Relaxed structures: P63/mmc ScTe(10-13) on Cmc21 MoP2(010)

2 cells of ScTe(10-13) on 9 of MoP2(010), with [1-210] along [201]; the film is strained by +1.3% and −2.5% in the plane and +0.9% along its normal. The learned potential PET-MAD placed the film on the substrate, for up to three pairs of terminations. DFT then relaxed up to 6 Å on each side of the interface, with the rest of the substrate held and the rest of the film rigid, and the same atoms of each slab alone.

The interface (54 Mo, 108 P, 40 Sc and 40 Te atoms), relaxed in r2SCAN+rVV10:
242
Lattice="-6.3114 4.9901 0 -9.467 -14.9702 0 0 0 44.8" pbc="T T F"
P -11.051 -11.381 6.916
P -7.896 -11.381 6.916
P -11.051 -6.391 6.916
P -7.896 -6.391 6.916
P -4.74 -6.391 6.916
P -7.896 -1.401 6.916
P -4.74 -1.401 6.916
P -1.584 -1.401 6.916
P -4.74 3.589 6.916
P -11.048 -13.065 8.318
Mo -12.625 -9.998 8.268
Mo -9.47 -9.998 8.268
P -14.204 -8.075 8.318
P -11.048 -8.075 8.318
P -7.892 -8.075 8.318
Mo -12.625 -5.008 8.268
Mo -9.47 -5.008 8.268
Mo -6.314 -5.008 8.268
P -11.048 -3.085 8.318
P -7.892 -3.085 8.318
P -4.737 -3.085 8.318
Mo -9.47 -0.018 8.268
Mo -6.314 -0.018 8.268
Mo -3.158 -0.018 8.268
P -7.892 1.905 8.318
P -4.737 1.905 8.318
Mo -6.314 4.972 8.268
P -14.204 -10.571 10.001
P -11.048 -10.571 10.001
P -7.893 -10.571 10.001
P -11.048 -5.581 10.001
P -7.893 -5.581 10.001
P -4.737 -5.581 10.001
P -7.893 -0.591 10.001
P -4.737 -0.591 10.001
P -1.581 -0.591 10.001
Mo -9.472 -12.481 10.232
Mo -12.627 -7.491 10.232
Mo -9.472 -7.491 10.232
Mo -6.316 -7.491 10.232
Mo -9.472 -2.501 10.232
Mo -6.316 -2.501 10.232
Mo -3.161 -2.501 10.232
Mo -6.316 2.489 10.232
Mo -3.161 2.489 10.232
P -14.207 -8.972 11.437
P -11.051 -8.972 11.437
P -7.896 -8.972 11.437
P -11.051 -3.982 11.437
P -7.896 -3.982 11.437
P -4.74 -3.982 11.437
P -7.896 1.008 11.437
P -4.74 1.008 11.437
P -1.584 1.008 11.437
P -12.623 -11.494 12.529
P -9.467 -11.495 12.529
P -12.623 -6.504 12.529
P -9.467 -6.504 12.529
P -6.311 -6.504 12.529
P -9.467 -1.514 12.529
P -6.311 -1.514 12.529
P -3.156 -1.514 12.529
P -6.311 3.476 12.529
Mo -14.201 -9.98 13.728
Mo -11.045 -9.98 13.728
Mo -7.889 -9.98 13.728
Mo -11.045 -4.99 13.728
Mo -7.889 -4.99 13.728
Mo -4.734 -4.99 13.728
Mo -7.889 0 13.728
Mo -4.734 0 13.728
Mo -1.578 0 13.728
P -9.467 -13.067 13.998
P -12.623 -8.077 13.998
P -9.467 -8.077 13.998
P -6.311 -8.077 13.998
P -9.467 -3.087 13.998
P -6.311 -3.087 13.998
P -3.156 -3.087 13.998
P -6.311 1.903 13.998
P -3.156 1.903 13.998
P -12.623 -10.572 15.547
P -9.467 -10.572 15.547
P -12.623 -5.582 15.547
P -9.467 -5.582 15.547
P -6.311 -5.582 15.547
P -9.467 -0.592 15.547
P -6.311 -0.592 15.547
P -3.156 -0.592 15.547
P -6.311 4.398 15.547
Mo -11.045 -12.475 15.817
Mo -7.889 -12.475 15.817
Mo -11.045 -7.485 15.817
Mo -7.889 -7.485 15.817
Mo -4.734 -7.485 15.817
Mo -7.889 -2.495 15.817
Mo -4.734 -2.495 15.817
Mo -1.578 -2.495 15.817
Mo -4.734 2.495 15.817
P -9.467 -13.989 17.016
P -12.623 -8.999 17.016
P -9.467 -8.999 17.016
P -6.311 -8.999 17.016
P -9.467 -4.009 17.016
P -6.311 -4.009 17.016
P -3.156 -4.009 17.016
P -6.311 0.981 17.016
P -3.156 0.981 17.016
P -11.052 -11.468 18.127
P -7.897 -11.495 18.108
P -11.039 -6.51 18.108
P -7.897 -6.49 18.09
P -4.728 -6.482 18.092
P -7.883 -1.48 18.099
P -4.73 -1.472 18.11
P -1.572 -1.464 18.112
P -4.729 3.516 18.129
Mo -9.466 -9.974 19.323
Mo -12.617 -5.011 19.285
Mo -9.467 -5.013 19.32
Mo -6.314 -5.002 19.317
Mo -3.152 -4.983 19.319
Mo -9.468 -14.955 19.37
Mo -12.622 -9.976 19.392
Mo -6.31 0.019 19.358
Mo -3.16 0.018 19.361
P -7.906 -8.092 19.519
P -11.03 -3.11 19.492
P -7.902 -3.1 19.501
P -4.742 -3.09 19.507
P -7.877 1.922 19.54
P -11.042 -13.046 19.591
P -14.206 -8.055 19.621
P -11.007 -8.091 19.583
P -4.734 1.93 19.564
P -7.864 -10.581 21.102
P -11.088 -5.677 21.139
P -11.023 -10.578 21.246
Mo -6.29 -7.45 21.243
P -7.883 -5.613 21.161
P -4.731 -5.568 21.168
Mo -6.338 -2.431 21.227
P -7.905 -0.554 21.189
P -1.609 -0.592 21.186
P -14.191 -10.447 21.322
Mo -9.462 -2.502 21.278
Mo -3.192 -2.476 21.303
P -4.734 -0.552 21.28
Mo -6.304 2.548 21.282
Mo -12.636 -12.446 21.368
Mo -9.409 -12.428 21.386
Mo -12.634 -7.487 21.419
Mo -9.439 -7.537 21.372
P -7.72 -8.938 22.47
P -11.015 -3.876 22.473
P -7.851 -3.88 22.503
P -4.86 -3.86 22.503
P -1.408 1.011 22.617
P -7.938 1.176 22.573
P -4.774 1.228 22.649
P -11.037 -9.008 22.76
P -7.902 -12.163 23.483
Sc -6.422 -0.55 23.691
Sc -14.882 -9.637 23.752
Sc -11.897 -5.963 23.758
Sc -6.265 -5.765 23.817
Sc -8.953 -9.752 24.426
Sc -3.398 -3.03 24.424
Sc -2.92 1.989 24.394
Sc -9.412 -3.552 24.545
Te -9.223 -6.478 24.866
Te -9.819 -0.77 25.239
Te -6.218 -8.608 25.3
Te -7.015 2.822 25.272
Te -6.544 -3.089 25.381
Te -4.146 -0.262 25.587
Te -9.883 -13.425 26.404
Te -13.016 -10.915 26.357
Sc -2.017 -0.737 27.401
Sc -5.313 1.795 27.358
Te -9.268 -9.57 27.685
Te -12.394 -7.06 27.761
Sc -9.519 -6.673 27.892
Te -9.743 -3.784 27.903
Sc -6.377 -9.175 28.011
Te -6.604 -6.232 27.977
Sc -10.005 -0.915 28.12
Sc -6.854 -3.362 28.159
Te -3.889 -2.966 28.249
Te -7.082 -0.429 28.23
Sc -11.065 -11.775 28.458
Sc -14.207 -9.264 28.462
Te -3.323 1.018 29.358
Te -6.439 3.517 29.402
Sc -5.056 -1.151 30.243
Sc -8.211 1.345 30.243
Te -9.03 -12.505 30.605
Te -12.186 -10.01 30.605
Sc -9.248 -9.572 30.754
Te -6.373 -9.191 30.807
Sc -12.403 -7.077 30.754
Te -9.528 -6.696 30.807
Sc -6.651 -6.314 30.861
Sc -9.807 -3.818 30.861
Te -6.871 -3.386 31.01
Te -10.026 -0.891 31.01
Sc -1.375 0.231 31.371
Sc -4.531 2.726 31.371
Te -3.125 -1.949 32.228
Te -6.28 0.546 32.228
Sc -4.889 -4.126 32.962
Sc -8.045 -1.631 32.962
Te -2.579 1.94 33.4
Te -5.734 4.435 33.4
Te -9.422 -9.753 33.549
Te -12.578 -7.258 33.549
Sc -6.536 -9.365 33.784
Sc -9.692 -6.87 33.784
Sc -9.15 -12.629 33.864
Sc -12.306 -10.134 33.864
Te -6.731 -6.396 33.881
Te -9.887 -3.901 33.881
Sc -4.372 -0.292 34.342
Sc -7.527 2.203 34.342
Te -6.177 -2.516 34.897
Te -9.333 -0.021 34.897
Sc -4.75 -7.153 36.067
Sc -7.905 -4.658 36.067
Sc -2.542 1.986 36.184
Sc -5.698 4.481 36.184
Sc -9.445 -9.778 36.306
Sc -12.601 -7.284 36.306
Te -2.357 -0.993 36.448
Te -5.512 1.502 36.448
Te -6.591 -9.419 36.724
Te -9.747 -6.924 36.724
Sc -4.195 -3.254 36.669
Sc -7.35 -0.759 36.669
Te -9.175 -12.658 36.849
Te -12.331 -10.163 36.849
Te -5.795 -5.236 37.929
Te -8.95 -2.741 37.929

The strained slab of P63/mmc ScTe(10-13) alone (40 Sc and 40 Te atoms), relaxed in r2SCAN+rVV10:
80
Lattice="-6.3114 4.9901 0 -9.467 -14.9702 0 0 0 26.88" pbc="T T F"
Te -8.771 -12.237 6.498
Te -9.456 -6.657 7.128
Te -6.775 -3.313 7.149
Te -6.29 -9.145 7.21
Te -9.907 -0.794 7.219
Sc -9.336 -9.553 7.6
Sc -12.325 -7.188 7.597
Te -4.064 0.08 7.596
Te -7.217 2.546 7.593
Sc -11.341 -12.921 7.703
Sc -15.2 -9.889 7.718
Sc -6.505 -6.217 7.681
Sc -9.68 -3.705 7.682
Sc -3.928 -2.923 7.826
Sc -7.021 -0.461 7.843
Te -12.379 -10.29 8.364
Sc -1.842 -0.388 9.602
Sc -4.817 2.336 9.554
Sc -6.243 -9.078 10.215
Sc -9.458 -6.665 10.166
Sc -6.739 -3.281 10.159
Sc -9.919 -0.8 10.221
Te -9.135 -9.586 10.321
Te -12.386 -7.006 10.322
Te -6.538 -6.194 10.437
Te -9.655 -3.729 10.437
Te -3.84 -2.87 10.595
Te -7.015 -0.398 10.605
Sc -11.156 -11.803 10.808
Sc -14.139 -9.44 10.811
Te -3.368 0.954 11.736
Te -6.496 3.43 11.737
Sc -5.084 -1.216 12.626
Sc -8.24 1.279 12.626
Te -9.059 -12.57 12.988
Te -12.215 -10.075 12.988
Sc -9.276 -9.637 13.137
Sc -12.432 -7.142 13.137
Te -6.402 -9.256 13.19
Te -9.557 -6.761 13.19
Sc -6.68 -6.379 13.244
Sc -9.835 -3.884 13.244
Te -6.899 -3.451 13.393
Te -10.055 -0.956 13.393
Sc -1.404 0.166 13.754
Sc -4.559 2.661 13.754
Te -3.153 -2.014 14.611
Te -6.309 0.481 14.611
Sc -4.918 -4.191 15.345
Sc -8.074 -1.696 15.345
Te -2.608 1.875 15.783
Te -5.763 4.37 15.783
Te -9.451 -9.819 15.932
Te -12.607 -7.324 15.932
Sc -9.179 -12.694 16.247
Sc -12.335 -10.199 16.247
Sc -6.565 -9.43 16.167
Sc -9.72 -6.935 16.167
Te -6.76 -6.462 16.264
Te -9.916 -3.966 16.264
Sc -4.4 -0.357 16.725
Sc -7.556 2.138 16.725
Te -6.206 -2.581 17.279
Te -9.361 -0.086 17.279
Sc -4.779 -7.218 18.45
Sc -7.934 -4.723 18.45
Sc -2.571 1.921 18.567
Sc -5.727 4.416 18.567
Sc -9.474 -9.844 18.689
Sc -12.63 -7.349 18.689
Te -2.386 -1.058 18.831
Te -5.541 1.437 18.831
Te -6.62 -9.484 19.107
Te -9.776 -6.989 19.107
Sc -4.223 -3.32 19.052
Sc -7.379 -0.825 19.052
Te -9.204 -12.723 19.232
Te -12.36 -10.228 19.232
Te -5.823 -5.301 20.312
Te -8.979 -2.806 20.312

The interface (54 Mo, 108 P, 40 Sc and 40 Te atoms), relaxed in r2SCAN+rVV10:
242
Lattice="-6.3114 4.9901 0 -9.467 -14.9702 0 0 0 44.8" pbc="T T F"
P -11.051 -11.381 7.069
P -7.896 -11.381 7.069
P -11.051 -6.391 7.069
P -7.896 -6.391 7.069
P -4.74 -6.391 7.069
P -7.896 -1.401 7.069
P -4.74 -1.401 7.069
P -1.584 -1.401 7.069
P -4.74 3.589 7.069
Mo -12.625 -9.998 8.421
Mo -9.47 -9.998 8.421
Mo -12.625 -5.008 8.421
Mo -9.47 -5.008 8.421
Mo -6.314 -5.008 8.421
Mo -9.47 -0.018 8.421
Mo -6.314 -0.018 8.421
Mo -3.158 -0.018 8.421
Mo -6.314 4.972 8.421
P -11.048 -13.065 8.471
P -14.204 -8.075 8.471
P -11.048 -8.075 8.471
P -7.892 -8.075 8.471
P -11.048 -3.085 8.471
P -7.892 -3.085 8.471
P -4.737 -3.085 8.471
P -7.892 1.905 8.471
P -4.737 1.905 8.471
P -14.204 -10.571 10.154
P -11.048 -10.571 10.154
P -7.893 -10.571 10.154
P -11.048 -5.581 10.154
P -7.893 -5.581 10.154
P -4.737 -5.581 10.154
P -7.893 -0.591 10.154
P -4.737 -0.591 10.154
P -1.581 -0.591 10.154
Mo -9.472 -12.481 10.385
Mo -12.627 -7.491 10.385
Mo -9.472 -7.491 10.385
Mo -6.316 -7.491 10.385
Mo -9.472 -2.501 10.385
Mo -6.316 -2.501 10.385
Mo -3.161 -2.501 10.385
Mo -6.316 2.489 10.385
Mo -3.161 2.489 10.385
P -14.207 -8.972 11.59
P -11.051 -8.972 11.59
P -7.896 -8.972 11.59
P -11.051 -3.982 11.59
P -7.896 -3.982 11.59
P -4.74 -3.982 11.59
P -7.896 1.008 11.59
P -4.74 1.008 11.59
P -1.584 1.008 11.59
P -12.623 -11.494 12.682
P -9.467 -11.495 12.682
P -12.623 -6.504 12.682
P -9.467 -6.504 12.682
P -6.311 -6.504 12.682
P -9.467 -1.514 12.682
P -6.311 -1.514 12.682
P -3.156 -1.514 12.682
P -6.311 3.476 12.682
Mo -14.201 -9.98 13.881
Mo -11.045 -9.98 13.881
Mo -7.889 -9.98 13.881
Mo -11.045 -4.99 13.881
Mo -7.889 -4.99 13.881
Mo -4.734 -4.99 13.881
Mo -7.889 0 13.881
Mo -4.734 0 13.881
Mo -1.578 0 13.881
P -9.467 -13.067 14.151
P -12.623 -8.077 14.151
P -9.467 -8.077 14.151
P -6.311 -8.077 14.151
P -9.467 -3.087 14.151
P -6.311 -3.087 14.151
P -3.156 -3.087 14.151
P -6.311 1.903 14.151
P -3.156 1.903 14.151
P -12.623 -10.572 15.7
P -9.467 -10.572 15.7
P -12.623 -5.582 15.7
P -9.467 -5.582 15.7
P -6.311 -5.582 15.7
P -9.467 -0.592 15.7
P -6.311 -0.592 15.7
P -3.156 -0.592 15.7
P -6.311 4.398 15.7
Mo -11.045 -12.475 15.97
Mo -7.889 -12.475 15.97
Mo -11.045 -7.485 15.97
Mo -7.889 -7.485 15.97
Mo -4.734 -7.485 15.97
Mo -7.889 -2.495 15.97
Mo -4.734 -2.495 15.97
Mo -1.578 -2.495 15.97
Mo -4.734 2.495 15.97
P -9.467 -13.989 17.169
P -12.623 -8.999 17.169
P -9.467 -8.999 17.169
P -6.311 -8.999 17.169
P -9.467 -4.009 17.169
P -6.311 -4.009 17.169
P -3.156 -4.009 17.169
P -6.311 0.981 17.169
P -3.156 0.981 17.169
P -4.734 -6.488 18.25
P -11.061 -11.459 18.267
P -7.892 -11.47 18.264
P -11.053 -6.491 18.261
P -7.889 -6.49 18.258
P -7.889 -1.502 18.253
P -4.735 -1.467 18.256
P -1.581 -1.455 18.254
P -4.735 3.531 18.26
Mo -9.478 -14.938 19.51
Mo -12.618 -9.96 19.511
Mo -9.474 -9.977 19.489
Mo -6.312 -9.976 19.47
Mo -9.474 -5.024 19.492
Mo -6.31 -5.006 19.482
Mo -3.16 -4.996 19.469
Mo -6.317 0.004 19.485
Mo -3.166 0.035 19.52
P -11.071 -13.053 19.703
P -11.029 -8.081 19.704
P -7.893 -8.087 19.694
P -11.046 -3.114 19.665
P -7.888 -3.119 19.666
P -4.734 -3.071 19.671
P -7.918 1.922 19.655
P -4.744 1.936 19.69
P -14.23 -8.024 19.774
P -7.879 -10.541 21.313
P -7.902 -5.629 21.342
P -4.732 -5.597 21.336
P -7.909 -0.63 21.291
P -11.035 -10.576 21.402
P -14.15 -10.468 21.357
P -11.073 -5.617 21.394
Mo -9.471 -2.471 21.398
Mo -6.318 -2.5 21.449
Mo -3.162 -2.431 21.394
P -4.781 -0.495 21.39
P -1.562 -0.54 21.393
Mo -6.337 2.573 21.395
Mo -9.491 -12.399 21.524
Mo -12.659 -7.456 21.538
Mo -9.474 -7.48 21.494
Mo -6.292 -7.493 21.474
Mo -3.191 2.519 21.484
P -7.905 1.146 22.547
P -4.653 -3.875 22.643
P -7.82 -8.869 22.723
P -10.94 -3.871 22.746
P -7.964 -3.912 22.655
P -11.117 -8.877 22.804
P -1.659 1.141 22.848
P -4.848 1.299 22.788
P -7.997 -12.417 23.454
Sc -15.216 -9.905 23.532
Sc -9.352 -0.508 23.942
Sc -9.383 -5.745 23.957
Sc -9.408 -10.301 24.128
Sc -6.342 -3.322 24.472
Sc -6.188 -8.199 24.661
Sc -12.402 -8.037 24.848
Sc -3.36 1.376 24.837
Te -4.657 -1.196 25
Te -7.716 1.545 25.281
Te -8.699 -8.158 26.046
Te -11.531 -5.602 26.045
Te -5.363 -5.464 25.996
Te -8.625 -2.629 25.997
Te -10.854 -11.852 26.225
Te -14.168 -9.69 26.3
Sc -3.606 -3.053 26.9
Sc -6.771 -0.502 26.861
Te -1.943 -0.743 27.594
Te -4.979 1.682 27.588
Sc -9.658 -13.567 28.316
Sc -12.735 -11.116 28.348
Te -5.22 -8.078 28.936
Te -8.34 -5.532 28.901
Sc -5.455 -5.255 28.948
Sc -8.657 -2.706 28.937
Te -5.667 -2.304 28.873
Te -8.8 0.215 28.899
Sc -8.12 -8.375 28.998
Sc -11.218 -5.91 29.033
Te -7.855 -11.342 29.165
Te -11.025 -8.851 29.194
Sc -3.847 -0.012 29.599
Sc -7.004 2.508 29.552
Te -11.567 -12.792 30.396
Te -14.723 -10.297 30.396
Sc -9.819 -10.611 31.251
Sc -12.975 -8.116 31.251
Te -2.689 -1.751 31.612
Te -5.845 0.744 31.612
Te -5.346 -5.065 31.815
Te -8.502 -2.57 31.815
Sc -5.628 -2.189 31.761
Sc -8.783 0.306 31.761
Sc -5.068 -7.943 31.869
Sc -8.224 -5.448 31.869
Te -8.004 -8.375 32.018
Te -11.16 -5.88 32.018
Sc -0.877 0.483 32.378
Sc -4.033 2.978 32.378
Te -8.581 -12.284 33.311
Te -11.737 -9.789 33.311
Sc -6.79 -10.08 34.204
Sc -9.946 -7.585 34.204
Te -2.842 1.252 34.383
Te -5.998 3.747 34.383
Te -5.454 -2.014 34.552
Te -8.61 0.481 34.552
Te -4.949 -7.816 34.748
Te -8.105 -5.321 34.748
Sc -5.158 -4.868 34.774
Sc -8.314 -2.372 34.774
Sc -2.593 -1.658 34.815
Sc -5.748 0.837 34.815
Sc -10.509 -11.464 35.404
Sc -13.664 -8.969 35.404
Te -8.715 -9.266 36.252
Te -11.87 -6.771 36.252
Sc -6.93 -7.073 36.599
Sc -10.085 -4.578 36.599
Sc -2.925 1.151 37.164
Sc -6.08 3.646 37.164
Sc -5.503 -2.081 37.306
Sc -8.659 0.414 37.306
Te -9.475 -13.388 37.381
Te -12.63 -10.893 37.381
Te -5.218 -4.96 37.721
Te -8.373 -2.466 37.721
Te -2.623 -1.697 37.804
Te -5.778 0.798 37.804

The strained slab of P63/mmc ScTe(10-13) alone (40 Sc and 40 Te atoms), relaxed in r2SCAN+rVV10:
80
Lattice="-6.3114 4.9901 0 -9.467 -14.9702 0 0 0 26.88" pbc="T T F"
Sc -9.055 -0.561 6.614
Sc -6.556 -2.671 6.666
Te -7.63 1.798 6.783
Te -4.559 -0.833 6.969
Te -8.133 -8.435 7.976
Te -5.424 -5.114 7.997
Te -11.203 -5.875 8.083
Sc -3.102 1.177 8.324
Sc -6.08 3.537 8.321
Te -8.762 -2.721 8.405
Te -10.677 -11.654 8.533
Te -13.836 -9.15 8.557
Sc -5.383 -8.06 8.638
Sc -8.337 -5.651 8.627
Sc -7.703 -11.171 8.791
Sc -10.895 -8.678 8.781
Sc -3.504 -2.974 8.842
Sc -6.891 -0.274 8.852
Te -1.917 -0.743 9.954
Te -5.12 1.689 10.117
Sc -12.746 -11.038 10.627
Sc -9.606 -13.505 10.66
Sc -8.078 -8.441 11.014
Te -5.642 -2.186 10.989
Sc -11.277 -5.928 11.108
Sc -5.505 -5.154 11.071
Te -8.853 0.277 11.063
Sc -8.588 -2.689 11.278
Te -5.202 -8.033 11.396
Te -8.38 -5.583 11.394
Te -7.834 -11.31 11.579
Te -10.977 -8.818 11.569
Sc -3.82 0.014 11.942
Sc -7.071 2.554 11.923
Te -11.558 -12.745 12.726
Te -14.714 -10.25 12.726
Sc -9.811 -10.564 13.581
Sc -12.966 -8.069 13.581
Te -2.68 -1.704 13.943
Te -5.836 0.791 13.943
Te -5.338 -5.018 14.145
Te -8.493 -2.523 14.145
Sc -5.619 -2.142 14.091
Sc -8.775 0.353 14.091
Sc -5.06 -7.896 14.199
Sc -8.216 -5.401 14.199
Te -7.996 -8.328 14.348
Te -11.151 -5.833 14.348
Sc -0.869 0.53 14.709
Sc -4.024 3.025 14.709
Te -8.572 -12.237 15.641
Te -11.728 -9.742 15.641
Sc -6.782 -10.033 16.534
Sc -9.937 -7.538 16.534
Te -2.834 1.299 16.714
Te -5.989 3.794 16.714
Te -5.446 -1.967 16.882
Te -8.601 0.528 16.882
Te -4.94 -7.769 17.078
Te -8.096 -5.274 17.078
Sc -5.149 -4.821 17.104
Sc -8.305 -2.325 17.104
Sc -2.584 -1.611 17.145
Sc -5.74 0.884 17.145
Sc -10.5 -11.417 17.735
Sc -13.656 -8.922 17.735
Te -8.706 -9.219 18.583
Te -11.862 -6.723 18.583
Sc -6.921 -7.026 18.929
Sc -10.076 -4.531 18.929
Sc -2.916 1.198 19.494
Sc -6.072 3.693 19.494
Sc -5.495 -2.034 19.636
Sc -8.65 0.461 19.636
Te -9.466 -13.341 19.711
Te -12.622 -10.846 19.711
Te -5.209 -4.913 20.051
Te -8.364 -2.418 20.051
Te -2.614 -1.65 20.134
Te -5.77 0.845 20.134

The interface (54 Mo, 108 P, 40 Sc and 40 Te atoms), relaxed in r2SCAN+rVV10:
242
Lattice="-6.3114 4.9901 0 -9.467 -14.9702 0 0 0 44.8" pbc="T T F"
P -11.051 -11.381 6.923
P -7.896 -11.381 6.923
P -11.051 -6.391 6.923
P -7.896 -6.391 6.923
P -4.74 -6.391 6.923
P -7.896 -1.401 6.923
P -4.74 -1.401 6.923
P -1.584 -1.401 6.923
P -4.74 3.589 6.923
P -11.048 -13.065 8.325
Mo -12.625 -9.998 8.275
Mo -9.47 -9.998 8.275
P -14.204 -8.075 8.325
P -11.048 -8.075 8.325
P -7.892 -8.075 8.325
Mo -12.625 -5.008 8.275
Mo -9.47 -5.008 8.275
Mo -6.314 -5.008 8.275
P -11.048 -3.085 8.325
P -7.892 -3.085 8.325
P -4.737 -3.085 8.325
Mo -9.47 -0.018 8.275
Mo -6.314 -0.018 8.275
Mo -3.158 -0.018 8.275
P -7.892 1.905 8.325
P -4.737 1.905 8.325
Mo -6.314 4.972 8.275
P -14.204 -10.571 10.008
P -11.048 -10.571 10.008
P -7.893 -10.571 10.008
P -11.048 -5.581 10.008
P -7.893 -5.581 10.008
P -4.737 -5.581 10.008
P -7.893 -0.591 10.008
P -4.737 -0.591 10.008
P -1.581 -0.591 10.008
Mo -9.472 -12.481 10.239
Mo -12.627 -7.491 10.239
Mo -9.472 -7.491 10.239
Mo -6.316 -7.491 10.239
Mo -9.472 -2.501 10.239
Mo -6.316 -2.501 10.239
Mo -3.161 -2.501 10.239
Mo -6.316 2.489 10.239
Mo -3.161 2.489 10.239
P -14.207 -8.972 11.444
P -11.051 -8.972 11.444
P -7.896 -8.972 11.444
P -11.051 -3.982 11.444
P -7.896 -3.982 11.444
P -4.74 -3.982 11.444
P -7.896 1.008 11.444
P -4.74 1.008 11.444
P -1.584 1.008 11.444
P -12.623 -11.494 12.536
P -9.467 -11.495 12.536
P -12.623 -6.504 12.536
P -9.467 -6.504 12.536
P -6.311 -6.504 12.536
P -9.467 -1.514 12.536
P -6.311 -1.514 12.536
P -3.156 -1.514 12.536
P -6.311 3.476 12.536
Mo -14.201 -9.98 13.735
Mo -11.045 -9.98 13.735
Mo -7.889 -9.98 13.735
Mo -11.045 -4.99 13.735
Mo -7.889 -4.99 13.735
Mo -4.734 -4.99 13.735
Mo -7.889 0 13.735
Mo -4.734 0 13.735
Mo -1.578 0 13.735
P -9.467 -13.067 14.005
P -12.623 -8.077 14.005
P -9.467 -8.077 14.005
P -6.311 -8.077 14.005
P -9.467 -3.087 14.005
P -6.311 -3.087 14.005
P -3.156 -3.087 14.005
P -6.311 1.903 14.005
P -3.156 1.903 14.005
P -12.623 -10.572 15.554
P -9.467 -10.572 15.554
P -12.623 -5.582 15.554
P -9.467 -5.582 15.554
P -6.311 -5.582 15.554
P -9.467 -0.592 15.554
P -6.311 -0.592 15.554
P -3.156 -0.592 15.554
P -6.311 4.398 15.554
Mo -11.045 -12.475 15.824
Mo -7.889 -12.475 15.824
Mo -11.045 -7.485 15.824
Mo -7.889 -7.485 15.824
Mo -4.734 -7.485 15.824
Mo -7.889 -2.495 15.824
Mo -4.734 -2.495 15.824
Mo -1.578 -2.495 15.824
Mo -4.734 2.495 15.824
P -9.467 -13.989 17.023
P -12.623 -8.999 17.023
P -9.467 -8.999 17.023
P -6.311 -8.999 17.023
P -9.467 -4.009 17.023
P -6.311 -4.009 17.023
P -3.156 -4.009 17.023
P -6.311 0.981 17.023
P -3.156 0.981 17.023
P -7.899 -11.451 18.131
P -11.04 -11.439 18.13
P -11.048 -6.481 18.129
P -7.895 -6.489 18.114
P -4.726 -6.497 18.107
P -7.889 -1.516 18.103
P -4.727 -1.502 18.103
P -1.573 -1.481 18.103
P -4.737 3.515 18.114
Mo -6.302 -5.009 19.323
Mo -9.46 -0.017 19.319
Mo -6.311 -0.022 19.316
Mo -3.148 0.004 19.322
Mo -9.476 -14.943 19.355
Mo -12.621 -9.961 19.363
Mo -9.469 -9.952 19.408
Mo -6.31 -9.973 19.368
Mo -9.47 -4.992 19.352
P -7.906 -3.107 19.547
P -4.724 -3.106 19.532
P -7.885 1.891 19.505
P -4.741 1.9 19.524
P -11.051 -13.027 19.562
P -11.026 -8.054 19.593
P -7.884 -8.061 19.572
P -14.23 -8.047 19.575
P -11.033 -3.076 19.572
P -7.871 -0.671 21.141
P -4.744 -0.659 21.133
P -14.179 -10.577 21.167
P -4.708 -5.59 21.159
P -7.859 -5.523 21.19
P -1.607 -0.573 21.191
Mo -6.337 2.506 21.236
Mo -9.52 -12.41 21.323
P -7.847 -10.554 21.25
P -11.131 -10.465 21.316
Mo -6.294 -7.479 21.337
Mo -9.431 -7.437 21.346
P -11.07 -5.526 21.251
Mo -6.307 -2.523 21.31
Mo -3.118 -2.519 21.287
Mo -3.18 2.513 21.331
Mo -12.644 -7.457 21.357
Mo -9.459 -2.543 21.358
P -4.854 1.049 22.431
P -14.405 -8.929 22.515
P -4.687 -3.879 22.544
P -7.831 1.023 22.481
P -7.825 -8.856 22.623
P -1.573 1.098 22.587
P -11.058 -3.889 22.699
P -7.879 -3.93 22.681
P -10.963 -8.702 22.757
Sc -6.25 -0.788 23.879
Sc -12.96 -7.59 24.176
Sc -3.445 1.923 24.314
Sc -3.038 -3.675 24.553
Sc -0.134 0.002 24.56
Te -9.476 -11.713 24.672
Sc -9.188 -8.634 24.742
Te -13.05 -10.273 25.047
Te -8.995 -1.523 25.011
Te -3.348 -0.849 25.079
Te -6.394 1.996 25.221
Te -5.871 -3.956 25.333
Te -9.627 -5.604 26.191
Te -6.485 -8.031 26.253
Sc -4.693 -5.803 27.045
Sc -7.899 -3.289 27.087
Te -10.162 -9.348 27.621
Te -13.261 -6.922 27.575
Sc -9.828 -12.217 27.672
Te -0.196 -0.144 27.69
Te -3.27 2.265 27.732
Sc -13.056 -9.794 27.809
Sc -3.091 -0.614 27.934
Te -2.844 -3.551 28.01
Te -6.033 -1.03 28.024
Sc -6.175 1.961 27.998
Sc -11.505 -4.709 28.222
Sc -8.344 -7.135 28.289
Te -9.781 -2.495 29.146
Te -6.588 -4.968 29.151
Sc -4.848 -2.807 30.053
Sc -8.004 -0.312 30.053
Te -7.185 -8.918 30.414
Te -10.341 -6.423 30.414
Te -9.842 -12.232 30.617
Te -12.998 -9.737 30.617
Sc -10.123 -9.356 30.564
Sc -13.279 -6.861 30.564
Sc -0.097 -0.139 30.671
Sc -3.253 2.356 30.671
Te -3.033 -0.572 30.82
Te -6.189 1.923 30.82
Sc -5.373 -6.684 31.181
Sc -8.529 -4.189 31.181
Te -3.624 -4.504 32.038
Te -6.779 -2.009 32.038
Sc -1.856 -2.324 32.785
Sc -5.011 0.171 32.785
Te -7.344 -5.922 33.192
Te -10.499 -3.427 33.192
Te -9.96 -9.188 33.354
Te -13.116 -6.693 33.354
Sc -9.695 -12.077 33.537
Sc -12.85 -9.582 33.537
Sc -7.079 -8.811 33.73
Sc -10.234 -6.316 33.73
Te -3.177 2.431 33.738
Te -6.332 4.926 33.738
Sc -5.554 -3.694 34.114
Sc -8.71 -1.199 34.114
Te -3.748 -1.47 34.709
Te -6.904 1.025 34.709
Sc -2.046 0.638 35.949
Sc -5.201 3.133 35.949
Sc -7.378 -5.964 35.975
Sc -10.534 -3.469 35.975
Sc -9.822 -9.028 36.103
Sc -12.978 -6.533 36.103
Te -4.43 -5.506 36.225
Te -7.586 -3.011 36.225
Sc -2.631 -3.298 36.443
Sc -5.787 -0.803 36.443
Te -9.548 -11.91 36.536
Te -12.704 -9.415 36.536
Te -7.004 -8.723 36.744
Te -10.16 -6.228 36.744
Sc -12.04 -11.818 37.903
Sc -15.196 -9.323 37.903
Te -1.141 -1.452 37.91
Te -4.297 1.043 37.91
